Relaxed structures: Nb(110) on BaF2(110) (fluorite structure)

The metal film is strained to fit the substrate, and the learned potential PET-MAD placed it. DFT then relaxed the substrate's upper half and the film's two nearest planes, with the rest of the film rigid.

The substrate's slab alone (20 Ba and 40 F atoms), relaxed in r2SCAN+rVV10:
60
Lattice="-8.7137 6.1615 0 -4.3568 -12.323 0 0 0 27.4016" pbc="T T F"
F -10.89 -7.591 5.5
F -6.533 -7.591 5.5
Ba -8.714 -6.161 5.547
Ba -4.357 -6.161 5.547
F -10.891 -4.736 5.513
F -6.535 -4.736 5.513
F -2.178 -4.736 5.513
F -10.89 -1.429 5.5
F -6.533 -1.429 5.5
F -2.176 -1.429 5.5
Ba -8.714 0 5.547
Ba -4.357 0 5.547
Ba -0.001 0 5.547
F -6.535 1.425 5.513
F -2.178 1.425 5.513
F -4.357 -10.783 7.596
Ba -6.535 -9.242 7.596
F -8.714 -7.702 7.596
F -4.357 -7.702 7.596
F -8.714 -4.621 7.596
F -4.357 -4.621 7.596
Ba -10.892 -3.081 7.596
Ba -6.535 -3.081 7.596
Ba -2.178 -3.081 7.596
F -8.714 -1.54 7.596
F -4.357 -1.54 7.596
F -8.714 1.54 7.596
F -4.357 1.54 7.596
Ba -6.535 3.081 7.596
F -8.714 4.621 7.596
F -6.531 -10.782 9.795
F -6.536 -7.707 9.793
F -10.897 -4.621 9.796
F -6.543 -4.618 9.795
F -2.175 -4.617 9.796
F -10.897 -1.551 9.798
F -2.18 -1.55 9.806
F -6.531 -1.548 9.793
F -6.534 1.542 9.799
F -6.532 4.61 9.809
Ba -8.713 -6.169 9.867
Ba -4.357 -6.162 9.852
Ba -8.716 0 9.857
Ba -4.357 -0.008 9.856
Ba -8.712 6.155 9.875
Ba -6.536 -3.091 11.846
Ba -6.541 -9.256 11.851
F -8.699 -7.831 11.915
F -4.354 -7.828 11.889
F -8.728 -4.557 11.921
F -4.364 -4.535 11.921
Ba -10.899 -3.095 11.853
Ba -2.172 -3.094 11.858
F -8.715 -1.665 11.885
F -4.341 -1.66 11.926
F -8.715 1.638 11.938
F -4.356 1.614 11.93
Ba -6.53 3.066 11.857
F -8.706 4.503 11.914
F -4.36 -10.711 11.973

The substrate's slab alone (20 Ba and 40 F atoms), relaxed in r2SCAN+rVV10:
60
Lattice="-8.7137 6.1615 0 -4.3568 -12.323 0 0 0 27.4016" pbc="T T F"
F -10.89 -7.591 5.5
F -6.533 -7.591 5.5
Ba -8.714 -6.161 5.547
Ba -4.357 -6.161 5.547
F -10.891 -4.736 5.513
F -6.535 -4.736 5.513
F -2.178 -4.736 5.513
F -10.89 -1.429 5.5
F -6.533 -1.429 5.5
F -2.176 -1.429 5.5
Ba -8.714 0 5.547
Ba -4.357 0 5.547
Ba -0.001 0 5.547
F -6.535 1.425 5.513
F -2.178 1.425 5.513
F -4.357 -10.783 7.596
Ba -6.535 -9.242 7.596
F -8.714 -7.702 7.596
F -4.357 -7.702 7.596
F -8.714 -4.621 7.596
F -4.357 -4.621 7.596
Ba -10.892 -3.081 7.596
Ba -6.535 -3.081 7.596
Ba -2.178 -3.081 7.596
F -8.714 -1.54 7.596
F -4.357 -1.54 7.596
F -8.714 1.54 7.596
F -4.357 1.54 7.596
Ba -6.535 3.081 7.596
F -8.714 4.621 7.596
F -6.533 -10.777 9.793
F -6.533 -7.705 9.793
F -10.89 -4.616 9.793
F -6.533 -4.616 9.793
F -2.177 -4.616 9.793
F -10.89 -1.543 9.793
F -6.533 -1.543 9.793
F -2.176 -1.543 9.793
F -6.533 1.546 9.793
F -6.533 4.618 9.793
Ba -13.069 -6.161 9.851
Ba -8.712 -6.161 9.851
Ba -4.355 -6.161 9.851
Ba -8.712 0.001 9.851
Ba -4.355 0.001 9.851
Ba -6.533 -9.241 11.843
Ba -10.889 -3.079 11.843
Ba -6.533 -3.079 11.843
Ba -2.176 -3.079 11.843
Ba -6.533 3.082 11.843
F -4.354 -10.677 11.905
F -8.711 -7.804 11.905
F -4.354 -7.804 11.905
F -8.711 -4.516 11.905
F -4.354 -4.516 11.905
F -8.711 -1.643 11.905
F -4.354 -1.643 11.905
F -8.711 1.646 11.905
F -4.354 1.646 11.905
F -8.711 4.519 11.905

The strained film alone (68 Nb atoms), relaxed in r2SCAN+rVV10:
68
Lattice="-8.7137 6.1615 0 -4.3568 -12.323 0 0 0 27.4016" pbc="T T F"
Nb -7.873 -9.004 14.29
Nb -4.541 -8.641 14.29
Nb -9.667 -6.829 14.29
Nb -6.335 -6.467 14.29
Nb -3.003 -6.104 14.29
Nb -11.461 -4.655 14.29
Nb -8.129 -4.292 14.29
Nb -4.797 -3.93 14.29
Nb -1.466 -3.567 14.29
Nb -9.923 -2.118 14.29
Nb -6.591 -1.755 14.29
Nb -3.259 -1.393 14.29
Nb -8.385 0.419 14.29
Nb -5.053 0.782 14.29
Nb -1.722 1.144 14.29
Nb -6.847 2.957 14.29
Nb -8.641 5.131 14.29
Nb -4.417 -10.998 16.459
Nb -6.211 -8.823 16.459
Nb -11.337 -7.011 16.459
Nb -8.005 -6.649 16.459
Nb -4.673 -6.286 16.459
Nb -9.799 -4.474 16.459
Nb -6.467 -4.112 16.459
Nb -3.136 -3.749 16.459
Nb -11.593 -2.3 16.459
Nb -8.261 -1.937 16.459
Nb -4.93 -1.575 16.459
Nb -1.598 -1.212 16.459
Nb -10.055 0.238 16.459
Nb -6.724 0.6 16.459
Nb -3.392 0.962 16.46
Nb -8.518 2.775 16.459
Nb -5.186 3.137 16.459
Nb -7.879 -9.005 18.762
Nb -4.547 -8.642 18.762
Nb -9.673 -6.83 18.762
Nb -6.341 -6.468 18.762
Nb -3.01 -6.105 18.762
Nb -11.467 -4.655 18.762
Nb -8.135 -4.293 18.762
Nb -4.804 -3.93 18.762
Nb -1.472 -3.568 18.762
Nb -9.929 -2.118 18.762
Nb -6.598 -1.756 18.762
Nb -3.266 -1.393 18.762
Nb -8.392 0.419 18.762
Nb -5.06 0.781 18.762
Nb -1.728 1.144 18.762
Nb -6.854 2.956 18.762
Nb -8.648 5.131 18.762
Nb -4.419 -10.998 21.092
Nb -6.213 -8.823 21.092
Nb -11.339 -7.011 21.092
Nb -8.007 -6.649 21.092
Nb -4.675 -6.286 21.092
Nb -9.801 -4.474 21.092
Nb -6.469 -4.112 21.092
Nb -3.138 -3.749 21.092
Nb -11.595 -2.299 21.092
Nb -8.263 -1.937 21.092
Nb -4.932 -1.575 21.092
Nb -1.6 -1.212 21.092
Nb -10.057 0.238 21.092
Nb -6.726 0.6 21.092
Nb -3.394 0.962 21.092
Nb -8.52 2.775 21.092
Nb -5.188 3.137 21.092
